Relaxed point defects in MgHg2CdS4 (I-42m)

Each is one defect in a periodic cell, named by the atoms that it adds and removes. Nearby atoms may have rearranged, and its site needn't be the most stable one. Unless it was free, the lattice is the bulk crystal's, which may come from another functional.

One Cd vacancy (Cd7Hg16Mg8S32), relaxed in r2SCAN+rVV10:
63
Lattice="-11.6784 0 0 0 -11.6784 0 17.5177 17.5177 11.5506" pbc="T T T"
Mg -0.088 -11.659 0.01
Mg -5.828 0.026 0.027
Cd -2.864 -8.719 0.056
Cd -2.942 -2.9 0.085
S -7.308 -1.413 1.324
S 1.517 1.303 1.342
S -7.295 -7.283 1.419
S -4.434 -4.503 1.378
S 1.401 -4.407 1.363
S -4.357 1.425 1.429
S -1.337 -7.288 1.468
S -1.446 -1.396 1.451
Hg 0.546 3.097 2.647
Hg -5.939 -3.006 2.755
Hg -2.891 -5.825 2.944
Hg 2.92 -5.762 2.888
Hg 0.18 -2.781 2.934
Hg -5.826 2.926 2.919
Hg -2.95 0.006 3.03
Hg 2.933 -0.241 3.076
S -1.527 -4.225 4.348
S -4.579 -1.511 4.31
S 4.28 1.543 4.349
S 4.368 -4.381 4.427
S -4.225 4.239 4.425
S 1.459 4.429 4.475
S 1.396 -1.409 4.575
S -1.572 0.78 5.068
Mg -2.968 -2.719 5.625
Mg 2.882 -2.914 5.733
Cd 5.701 0 5.775
Mg 2.882 2.914 5.818
Cd -0.25 5.839 5.775
Cd 5.981 5.839 5.775
Mg 8.71 2.719 5.926
S -1.572 -0.78 6.483
S 1.396 1.409 6.975
S 4.368 4.381 7.124
S 1.459 7.249 7.076
S 7.454 7.44 7.126
S 7.1 1.511 7.241
S 10.151 4.225 7.203
S 4.28 10.135 7.202
Hg 8.728 11.672 8.521
Hg 2.933 11.92 8.475
Hg 11.858 2.781 8.616
Hg 8.788 5.825 8.607
Hg 5.852 8.752 8.632
Hg 2.92 5.762 8.663
Hg 5.739 3.006 8.796
Hg 12.224 8.581 8.903
S 4.383 7.283 10.131
S 10.341 7.288 10.083
S 7.321 10.254 10.121
S 10.232 13.075 10.099
S 13.079 4.407 10.187
S 7.244 4.503 10.173
S 13.196 10.375 10.209
S 4.37 13.092 10.226
Cd 8.814 8.719 11.495
Mg 5.85 11.653 11.524
Mg 11.591 11.659 11.54
Cd 8.736 14.579 11.466
